Relaxed point defects in InGa7Sb8 (F-43m)

Each is one defect in a periodic cell, named by the atoms that it adds and removes. Nearby atoms may have rearranged, and its site needn't be the most stable one. Unless it was free, the lattice is the bulk crystal's, which may come from another functional.

Ga in place of one Sb atom (Ga57In8Sb63), relaxed in r2SCAN+rVV10:
128
Lattice="-12.3171 0 12.3171 0 12.3171 12.3171 -12.3171 12.3171 0" pbc="T T T"
Sb -1.59 1.595 1.596
Sb -4.561 4.57 1.598
Sb -7.744 7.759 1.589
Sb -10.719 10.727 1.599
Ga -12.326 9.248 3.092
Ga -15.391 12.312 3.095
Sb -4.57 1.595 4.579
Sb -7.701 4.619 4.615
Sb -1.596 4.565 4.562
Sb -4.619 7.702 4.609
Sb -10.73 7.762 4.578
Sb -7.753 10.731 4.563
Sb -13.859 10.783 4.646
Sb -10.78 13.86 4.633
Ga -6.162 6.158 6.154
Ga -15.404 9.239 6.198
Ga -9.258 9.249 6.182
Ga -12.32 12.324 6.189
In -6.154 12.307 6.161
Ga -15.385 15.387 6.173
In -12.312 18.463 6.154
Sb -7.742 1.593 7.75
Sb -4.626 4.622 7.693
Sb -7.706 7.708 7.696
Sb -1.591 7.749 7.747
Sb -10.817 10.775 7.746
Sb -13.879 13.847 7.721
Sb -10.719 4.572 7.758
Sb -13.881 7.777 7.775
Sb -4.56 10.719 7.757
Sb -16.854 10.772 7.782
Sb -7.752 13.909 7.755
Sb -10.719 16.885 7.76
Ga -12.322 3.082 9.246
Ga -15.4 6.171 9.228
Ga -18.439 9.241 9.229
Ga -6.171 9.24 9.248
Ga -21.546 12.308 9.24
Ga -18.462 15.386 9.249
Ga -12.306 15.365 9.24
Ga -15.393 18.46 9.241
Ga -9.244 6.171 9.253
Ga -9.263 12.323 9.252
Ga -12.437 9.322 9.37
Ga -15.27 12.215 9.36
Sb -10.723 1.593 10.726
Sb -7.757 4.566 10.721
Sb -4.568 7.749 10.726
Sb -16.861 7.773 10.746
Ga -13.94 10.736 10.703
Sb -1.596 10.722 10.721
Sb -7.751 16.888 10.721
Sb -13.853 4.642 10.779
Sb -10.801 7.726 10.764
Sb -19.993 10.782 10.774
Sb -7.717 10.779 10.787
Sb -16.916 13.844 10.754
Sb -10.747 13.898 10.777
Sb -4.618 13.863 10.788
Sb -13.857 16.919 10.778
Sb -10.778 20.025 10.785
Ga -15.267 9.316 12.193
In -12.463 12.175 12.174
Ga -15.385 3.086 12.313
Ga -12.31 6.177 12.325
Ga -21.544 9.248 12.309
Ga -9.269 9.238 12.334
Ga -18.449 12.323 12.313
Ga -6.162 12.309 12.316
Ga -21.554 15.396 12.327
Ga -15.396 15.363 12.325
Ga -9.244 15.396 12.321
In -18.479 18.462 12.322
Ga -12.329 18.475 12.31
In -6.151 18.465 12.312
Ga -15.401 21.552 12.328
In -12.317 24.624 12.318
Sb -13.874 7.726 13.832
Sb -16.893 10.769 13.812
Sb -10.777 4.629 13.858
Sb -7.751 7.758 13.908
Sb -10.756 10.783 13.877
Sb -4.618 10.784 13.868
Sb -20.002 13.861 13.854
Sb -13.858 13.899 13.888
Sb -7.702 13.856 13.853
Sb -16.875 16.883 13.914
Sb -10.782 16.951 13.855
Sb -13.854 20.02 13.866
Ga -15.379 6.167 15.388
Ga -18.454 9.244 15.376
Ga -12.302 9.239 15.362
Ga -21.553 12.332 15.398
Ga -15.387 12.32 15.364
Ga -9.246 12.304 15.386
Ga -24.623 15.396 15.399
Ga -18.477 15.399 15.403
Ga -12.316 15.394 15.39
Ga -6.16 15.381 15.394
Ga -21.551 18.475 15.4
Ga -15.402 18.482 15.406
Ga -9.242 18.472 15.398
Ga -18.472 21.548 15.404
Sb -10.729 7.759 16.88
Sb -7.754 10.73 16.88
Sb -13.854 10.776 16.914
Sb -16.879 13.908 16.878
Sb -10.776 13.859 16.929
Sb -20.009 16.948 16.942
Sb -13.911 16.886 16.885
Sb -16.929 20.027 16.95
Ga -15.389 9.238 18.462
Ga -12.32 12.31 18.46
Ga -21.548 15.399 18.475
Ga -15.398 15.392 18.478
Ga -9.239 15.384 18.474
Ga -18.472 18.482 18.481
In -12.326 18.466 18.487
Ga -21.551 21.549 18.477
In -18.47 24.604 18.483
Sb -10.775 10.786 20.007
Sb -13.846 13.859 20.01
Sb -16.933 16.94 20.015
Sb -20.005 20.03 20.022
Ga -12.31 9.237 21.547
Ga -15.395 12.328 21.555
Ga -18.47 15.395 21.553
Ga -21.551 18.489 21.554

Ga in place of one Sb atom (Ga57In8Sb63, charge -1, atomic moments summing to 0.6 μB), relaxed in r2SCAN+rVV10:
128
Lattice="-12.3171 0 12.3171 0 12.3171 12.3171 -12.3171 12.3171 0" pbc="T T T"
In -12.313 12.312 -0.001
Sb -1.589 1.591 1.591
Sb -4.563 4.571 1.594
Sb -7.741 7.754 1.585
Sb -10.724 10.725 1.596
Ga -12.327 9.242 3.086
Ga -15.393 12.313 3.089
Sb -4.571 1.594 4.574
Sb -7.7 4.619 4.609
Sb -1.597 4.566 4.562
Sb -4.618 7.7 4.609
Sb -10.727 7.754 4.571
Sb -7.752 10.727 4.564
Sb -13.858 10.778 4.638
Sb -10.786 13.853 4.628
Ga -6.157 6.158 6.15
Ga -15.4 9.24 6.198
Ga -9.252 9.247 6.175
Ga -12.32 12.319 6.192
In -6.157 12.313 6.158
Ga -15.381 15.385 6.172
Ga -9.239 15.393 6.158
Sb -7.741 1.594 7.742
Sb -10.719 4.57 7.75
Sb -4.623 4.617 7.69
Sb -7.7 7.697 7.69
Sb -1.589 7.749 7.745
Sb -10.806 10.761 7.734
Sb -13.88 13.84 7.725
Sb -13.871 7.772 7.768
Sb -4.563 10.725 7.752
Sb -16.847 10.772 7.785
Sb -7.751 13.907 7.754
Sb -10.722 16.884 7.758
Ga -12.323 3.084 9.239
Ga -15.396 6.189 9.23
Ga -9.244 6.172 9.249
Ga -18.439 9.246 9.231
Ga -6.168 9.238 9.239
Ga -21.547 12.315 9.236
Ga -9.265 12.322 9.243
Ga -18.464 15.388 9.248
Ga -12.31 15.368 9.24
Ga -15.396 18.468 9.236
Ga -12.432 9.339 9.366
Ga -15.261 12.217 9.38
Sb -10.726 1.594 10.725
Sb -7.756 4.565 10.719
Sb -4.571 7.748 10.727
Ga -13.934 10.701 10.691
Sb -1.593 10.725 10.724
Sb -7.753 16.882 10.725
Sb -13.857 4.635 10.773
Sb -10.799 7.724 10.752
Sb -16.856 7.781 10.752
Sb -20.001 10.781 10.774
Sb -7.711 10.775 10.775
Sb -16.915 13.841 10.754
Sb -10.753 13.882 10.77
Sb -4.62 13.862 10.781
Sb -13.86 16.923 10.775
Sb -10.774 20.016 10.779
Ga -15.264 9.35 12.208
In -12.482 12.158 12.155
Ga -15.388 3.086 12.312
Ga -12.314 6.183 12.315
Ga -21.547 9.245 12.31
Ga -9.268 9.241 12.325
Ga -18.452 12.325 12.313
Ga -6.163 12.311 12.311
Ga -21.556 15.399 12.326
Ga -15.4 15.37 12.325
Ga -9.25 15.385 12.313
In -18.481 18.466 12.32
Ga -12.323 18.471 12.31
Ga -15.4 21.554 12.325
Sb -13.878 7.723 13.828
Sb -16.906 10.767 13.823
Sb -10.786 4.626 13.853
Sb -7.755 7.756 13.905
Sb -10.761 10.781 13.868
Sb -4.622 10.779 13.863
Sb -20.012 13.851 13.852
Sb -13.864 13.883 13.874
Sb -7.702 13.851 13.852
Sb -16.883 16.882 13.914
Sb -10.78 16.936 13.854
Sb -13.857 20.011 13.859
Ga -15.378 6.171 15.384
Ga -18.459 9.249 15.379
Ga -12.308 9.242 15.358
Ga -21.557 12.327 15.4
Ga -15.393 12.325 15.364
Ga -9.254 12.301 15.378
Ga -24.628 15.397 15.399
Ga -18.485 15.396 15.4
Ga -12.329 15.382 15.379
Ga -6.161 15.386 15.389
Ga -21.556 18.472 15.397
Ga -15.405 18.481 15.405
Ga -9.241 18.474 15.389
Ga -18.477 21.548 15.402
Sb -10.729 7.76 16.876
Sb -7.759 10.728 16.875
Sb -13.858 10.777 16.915
Sb -16.88 13.909 16.88
Sb -10.78 13.856 16.926
Sb -20.016 16.94 16.944
Sb -13.91 16.878 16.877
Sb -16.931 20.026 16.949
Ga -15.391 9.241 18.464
Ga -12.322 12.312 18.462
Ga -15.403 15.402 18.479
Ga -9.24 15.388 18.467
In -24.627 18.467 18.469
Ga -18.473 18.48 18.48
In -12.33 18.467 18.477
Ga -21.55 21.55 18.476
In -18.467 24.601 18.481
Sb -10.776 10.782 20.008
Sb -13.854 13.858 20.007
Sb -16.929 16.946 20.022
Sb -20.002 20.029 20.022
Ga -21.546 18.484 21.55
Ga -12.311 9.238 21.551
Ga -15.396 12.328 21.554
Ga -18.472 15.401 21.55
In -18.462 18.475 24.616

One interstitial In atom (Ga56In9Sb64, charge +1), relaxed in r2SCAN+rVV10:
129
Lattice="-12.3171 0 12.3171 0 12.3171 12.3171 -12.3171 12.3171 0" pbc="T T T"
Sb -1.585 1.594 1.585
Sb -4.558 4.567 1.593
Sb -7.75 7.741 1.581
Sb -10.728 10.721 1.59
Ga -3.074 0.006 3.074
Ga -6.158 3.086 3.077
Ga -9.235 6.164 3.082
Ga -12.318 9.243 3.085
Ga -6.176 9.21 3.096
Ga -9.271 12.309 3.102
Sb -4.563 1.597 4.562
Sb -7.693 4.626 4.614
Sb -1.594 4.565 4.558
Sb -4.611 7.692 4.621
Sb -10.722 7.755 4.568
Sb -7.757 10.722 4.561
Sb -13.853 10.786 4.614
Sb -10.788 13.866 4.624
Ga -9.229 3.094 6.154
Ga -3.078 3.084 6.157
In -12.304 6.163 6.163
Ga -6.158 6.165 6.155
Ga -15.381 9.246 6.154
Ga -9.238 9.241 6.166
Ga -3.084 9.216 6.176
Ga -12.312 12.318 6.155
In -6.18 12.29 6.179
Ga -9.26 15.395 6.177
Sb -7.744 1.591 7.734
Sb -4.612 4.632 7.686
Sb -7.689 7.703 7.693
Sb -13.899 7.755 7.747
Sb -1.575 7.752 7.742
Sb -16.878 10.724 7.74
Sb -10.773 10.786 7.696
Sb -13.844 13.862 7.681
Sb -7.747 13.916 7.749
Sb -10.717 16.897 7.749
Sb -10.716 4.571 7.753
Sb -4.553 10.726 7.755
Ga -12.315 3.094 9.24
Ga -6.17 3.108 9.207
Ga -15.383 6.166 9.237
Ga -9.236 6.178 9.231
Ga -3.083 6.187 9.208
Ga -12.307 9.245 9.23
Ga -6.161 9.246 9.235
Ga -15.368 12.311 9.201
Ga -9.232 12.32 9.233
Ga -12.289 15.395 9.205
Sb -10.73 1.592 10.723
Sb -7.757 4.571 10.712
Sb -16.885 7.744 10.719
Sb -4.559 7.76 10.719
Sb -20.095 10.692 10.691
Sb -13.91 10.723 10.715
Sb -1.594 10.728 10.72
Sb -16.933 13.862 10.703
Sb -10.715 13.917 10.718
Sb -7.748 16.883 10.72
Sb -13.765 17.019 10.683
Sb -13.85 4.628 10.778
Sb -10.771 7.71 10.772
Sb -7.69 10.788 10.772
Sb -4.61 13.868 10.773
Sb -10.775 20.019 10.764
Ga -18.586 12.208 12.201
Ga -15.278 15.513 12.211
Ga -15.388 3.088 12.312
Ga -9.263 3.109 12.302
Ga -12.306 6.169 12.305
In -6.174 6.176 12.287
Ga -15.374 9.212 12.299
Ga -9.227 9.248 12.304
Ga -3.077 9.246 12.32
In -12.288 12.294 12.286
Ga -6.149 12.328 12.309
In 0.001 12.314 12.315
Ga -9.233 15.402 12.319
Ga -12.29 18.504 12.316
In -6.151 18.466 12.314
Ga -9.26 21.533 12.321
In -16.952 13.855 13.842
Sb -7.688 13.862 13.848
Sb -10.765 16.951 13.85
Sb -13.843 20.028 13.847
Sb -10.783 4.634 13.856
Sb -13.843 7.691 13.851
Sb -7.742 7.76 13.901
Sb -16.93 10.71 13.859
Sb -10.709 10.728 13.908
Sb -4.613 10.788 13.85
Sb -20.084 13.862 13.856
Sb -13.836 13.916 13.908
Sb -16.872 16.951 13.914
Ga -12.314 3.086 15.389
Ga -15.391 6.167 15.391
Ga -9.253 6.189 15.376
Ga -12.289 9.218 15.376
Ga -6.149 9.249 15.387
Ga -9.227 12.332 15.389
Ga -12.282 15.43 15.414
Ga -15.366 18.519 15.417
Ga -15.275 12.224 15.511
Ga -18.574 15.515 15.512
Sb -10.721 7.753 16.884
Sb -7.746 10.73 16.873
Sb -10.762 13.862 16.936
Sb -13.9 16.895 16.886
Sb -16.932 20.033 16.937
Sb -13.77 10.692 17.01
Sb -16.875 13.917 16.955
Sb -20.102 17.023 17.02
In -12.314 6.152 18.462
Ga -9.229 9.248 18.469
Ga -12.287 12.34 18.489
In -6.149 12.316 18.464
Ga -15.368 15.432 18.51
Ga -18.458 18.507 18.488
Sb -10.769 10.782 20.008
Sb -13.84 13.86 20.019
Sb -16.933 16.954 20.023
Sb -20.012 20.019 20.004
Ga -9.255 12.341 21.527
Ga -18.461 21.535 21.524
Ga -12.313 9.251 21.551
Ga -15.39 12.333 21.554
Ga -18.467 15.403 21.552
Ga -21.543 18.485 21.554

One interstitial Sb atom (Ga28In4Sb33, atomic moments summing to 0.5 μB), relaxed in r2SCAN+rVV10:
65
Lattice="0 12.3171 0 -12.3171 0 0 0 0 12.3171" pbc="T T T"
In -6.116 6.088 0.023
In -12.309 12.262 0.015
Sb -7.753 1.469 1.508
Sb -4.45 4.427 1.495
Sb -10.834 4.583 1.525
Sb -1.582 7.696 1.531
Sb -4.655 10.765 1.527
Sb -1.588 1.552 1.579
Sb -7.764 7.743 1.552
Sb -10.752 10.671 1.61
Ga -6.084 2.866 2.959
Ga -3.097 6.123 3.049
Ga -9.464 6.304 2.999
Ga -0.047 3.065 3.092
Ga -6.185 9.233 3.079
Ga -0.176 9.331 3.072
Ga -9.275 12.273 3.085
Ga -3.127 12.316 3.056
Sb -6.669 5.252 3.703
Sb -10.821 1.5 4.597
Sb -4.559 1.551 4.582
Sb -1.606 4.573 4.585
Sb -4.539 7.783 4.611
Sb -10.926 7.882 4.562
Sb -7.782 10.702 4.581
Sb -1.596 10.871 4.635
Sb -8.787 5.353 5.478
Ga -0.021 0.015 6.182
Ga -3.092 3.074 6.16
In -12.307 6.118 6.22
Ga -6.057 6.273 6.223
Ga -9.297 9.232 6.167
Ga -3.047 9.295 6.189
In -6.154 12.273 6.16
Ga -9.397 2.95 6.266
Sb -1.609 1.5 7.718
Sb -7.745 1.567 7.739
Sb -4.639 4.595 7.707
Sb -7.76 7.698 7.746
Sb -10.816 10.777 7.711
Sb -1.609 7.751 7.756
Sb -4.617 10.67 7.79
Sb -10.893 4.423 7.92
Ga -9.28 0.019 9.219
Ga -6.2 3.079 9.246
Ga -3.132 6.175 9.229
Ga -3.145 12.273 9.245
Ga -9.325 6.108 9.254
Ga -6.261 9.243 9.292
Ga -0.041 9.236 9.253
Ga -0.165 2.998 9.351
Sb -10.767 1.573 10.743
Sb -7.777 4.565 10.743
Sb -4.628 7.756 10.724
Sb -1.631 10.717 10.741
Sb -4.655 1.519 10.759
Sb -1.596 4.66 10.784
Sb -10.812 7.701 10.778
Sb -7.758 10.818 10.779
Ga -3.011 2.988 12.225
Ga -9.261 3.064 12.314
Ga -0.027 6.159 12.316
Ga -9.264 9.235 12.292
Ga -3.122 9.215 12.31
Ga -6.189 12.295 12.302

One Ga vacancy (Ga27In4Sb32, charge -1), relaxed in r2SCAN+rVV10:
63
Lattice="0 12.3171 0 -12.3171 0 0 0 0 12.3171" pbc="T T T"
Ga -6.128 0.024 0.018
Ga -3.047 3.161 0.039
Ga -3.064 9.274 0.019
In -6.104 6.139 0.07
Sb -1.593 1.501 1.53
Sb -10.705 4.646 1.49
Sb -1.52 7.747 1.547
Sb -7.629 1.571 1.574
Sb -7.775 7.709 1.64
Sb -10.706 10.67 1.607
Sb -4.61 10.801 1.574
Sb -4.375 4.666 1.765
Ga -9.173 12.278 3.029
Ga -6.062 3.123 3.11
Ga -6.174 9.247 3.09
Ga -3.087 0.02 3.16
Ga -9.316 6.199 3.206
Ga -12.26 9.177 3.154
Sb -0.125 3.233 3.3
Ga -2.78 6.261 3.359
Sb -4.403 1.756 4.647
Sb -7.674 4.627 4.629
Sb -7.762 10.707 4.611
Sb -1.545 10.751 4.645
Sb -10.683 1.439 4.675
Sb -4.62 7.747 4.654
Sb -11.009 7.498 4.788
In -1.081 5.577 5.471
In -6.112 0.098 6.112
Ga -2.725 3.387 6.09
Ga -9.325 9.143 6.128
Ga -9.27 3.159 6.197
Ga -6.129 6.157 6.191
Ga -3.117 9.271 6.247
Ga -0.038 12.294 6.205
Sb -11.015 4.693 7.458
Sb -1.581 7.601 7.591
Sb -1.54 1.561 7.718
Sb -4.586 4.609 7.713
Sb -7.705 7.701 7.694
Sb -10.767 10.756 7.703
Sb -7.75 1.634 7.755
Sb -4.607 10.795 7.797
Ga -9.355 6.136 9.09
Ga -0.016 9.139 9.142
Ga -9.212 0 9.225
Ga -12.266 3.11 9.178
Ga -3.108 6.209 9.238
Ga -3.062 0.042 9.262
Ga -6.137 3.111 9.253
Ga -6.184 9.259 9.257
Sb -10.684 1.625 10.705
Sb -7.769 4.611 10.693
Sb -1.525 4.637 10.745
Sb -10.778 7.671 10.748
Sb -1.589 10.679 10.67
Sb -4.59 1.586 10.828
Sb -4.578 7.785 10.764
Sb -7.697 10.797 10.809
In -12.23 12.249 12.239
Ga -9.165 3.067 12.304
Ga -0.029 6.174 12.314
Ga -9.214 9.2 12.308

One Ga vacancy (Ga27In4Sb32, charge +1), relaxed in r2SCAN+rVV10:
63
Lattice="0 12.3171 0 -12.3171 0 0 0 0 12.3171" pbc="T T T"
Ga -3.088 3.092 0.006
Ga -12.228 6.12 0.032
Ga -9.243 9.227 0.015
Ga -9.321 3.251 0.111
Sb -7.739 1.585 1.545
Sb -4.61 10.788 1.534
Sb -1.614 1.573 1.589
Sb -4.588 4.572 1.587
Sb -7.764 7.738 1.6
Sb -1.5 7.66 1.555
Sb -10.737 10.727 1.588
Sb -12.002 3.386 2.773
Ga -9.311 6.044 2.918
Ga -6.164 3.075 3.081
Ga -3.087 6.153 3.064
Ga -12.314 9.235 3.086
Ga -6.148 9.237 3.079
Ga -9.232 12.314 3.063
Ga -3.079 12.298 3.118
Sb -10.709 7.698 4.498
Sb -10.756 1.512 4.648
Sb -4.569 1.593 4.563
Sb -7.735 4.61 4.581
Sb -1.611 4.57 4.582
Sb -4.618 7.691 4.618
Sb -7.752 10.722 4.561
Sb -1.541 10.756 4.628
In -12.304 6.176 6.147
Ga -6.179 6.18 6.142
Ga -9.215 9.214 6.14
In -6.155 0.004 6.151
Ga -3.078 3.042 6.171
Ga -9.231 3.092 6.166
Ga -3.086 9.234 6.169
Ga -0.033 12.309 6.163
Sb -1.541 1.529 7.712
Sb -10.735 4.571 7.75
Sb -4.608 4.624 7.686
Sb -7.709 7.686 7.705
Sb -10.765 10.793 7.684
Sb -7.749 1.593 7.754
Sb -1.587 7.746 7.757
Sb -4.58 10.721 7.755
Ga -12.316 3.07 9.233
Ga -6.144 3.077 9.236
Ga -9.238 6.144 9.248
Ga -12.305 9.244 9.231
Ga -6.169 9.238 9.24
Ga -3.086 12.309 9.24
Ga -9.214 0.02 9.265
Ga -3.061 6.175 9.258
Sb -7.76 4.557 10.734
Sb -4.567 7.75 10.725
Sb -1.586 10.719 10.725
Sb -4.618 1.539 10.785
Sb -10.712 1.661 10.774
Sb -1.502 4.597 10.811
Sb -10.765 7.693 10.78
Sb -7.711 10.77 10.792
In -12.304 0.012 12.297
Ga -6.182 0.018 12.296
In -6.172 6.171 12.304
Ga -3.061 9.22 12.299

One Ga vacancy (Ga27In4Sb32, charge -2, atomic moments summing to 0.6 μB), loosely relaxed in r2SCAN+rVV10:
63
Lattice="0 12.3171 0 -12.3171 0 0 0 0 12.3171" pbc="T T T"
Ga -3.054 3.062 0.038
Ga -9.251 9.231 0.011
Ga -3.062 9.243 0.004
In -0.031 0.091 0.059
Ga -9.325 3.142 0.098
Ga -12.252 6.07 0.086
Sb -7.719 1.529 1.54
Sb -1.541 7.679 1.53
Sb -4.606 10.791 1.531
Sb -4.591 4.594 1.571
Sb -7.79 7.722 1.613
Sb -10.729 10.754 1.596
Sb -1.471 1.817 1.732
Sb -11.023 4.39 1.776
Ga -3.011 0.073 2.995
Ga -9.324 6.062 3.02
Ga -6.168 3.085 3.066
Ga -3.044 6.115 3.118
Ga -6.141 9.216 3.061
Ga -0.007 9.239 3.067
Ga -9.251 0.021 3.159
Sb -1.44 4.397 4.301
Sb -4.533 1.62 4.54
Sb -10.845 1.686 4.46
Sb -7.716 4.614 4.622
Sb -10.719 7.744 4.554
Sb -4.602 7.693 4.625
Sb -7.723 10.707 4.57
Sb -1.512 10.826 4.597
In -6.124 0.028 6.126
Ga -12.211 0.078 6.079
Ga -9.254 3.003 6.126
Ga -3.002 3.179 6.072
In -0.046 6.094 6.058
Ga -6.16 6.158 6.148
Ga -3.047 9.269 6.127
Ga -9.227 9.235 6.164
Sb -1.518 1.559 7.642
Sb -10.736 4.557 7.709
Sb -4.606 4.623 7.682
Sb -7.702 7.687 7.706
Sb -1.584 7.744 7.722
Sb -4.554 10.737 7.736
Sb -10.779 10.788 7.683
Sb -7.728 1.583 7.756
Ga -3.045 0.029 9.208
Ga -0.008 3.083 9.229
Ga -9.254 6.144 9.234
Ga -3.063 6.157 9.231
Ga -12.275 9.23 9.243
Ga -6.152 9.253 9.223
Ga -9.226 12.31 9.237
Ga -6.142 3.092 9.252
Sb -10.715 1.604 10.725
Sb -7.791 4.539 10.745
Sb -4.561 7.763 10.712
Sb -1.582 10.746 10.729
Sb -4.601 1.532 10.78
Sb -1.537 4.626 10.787
Sb -10.794 7.66 10.81
Sb -7.703 10.765 10.787
Ga -6.16 0.01 12.316
In -6.187 6.182 12.288
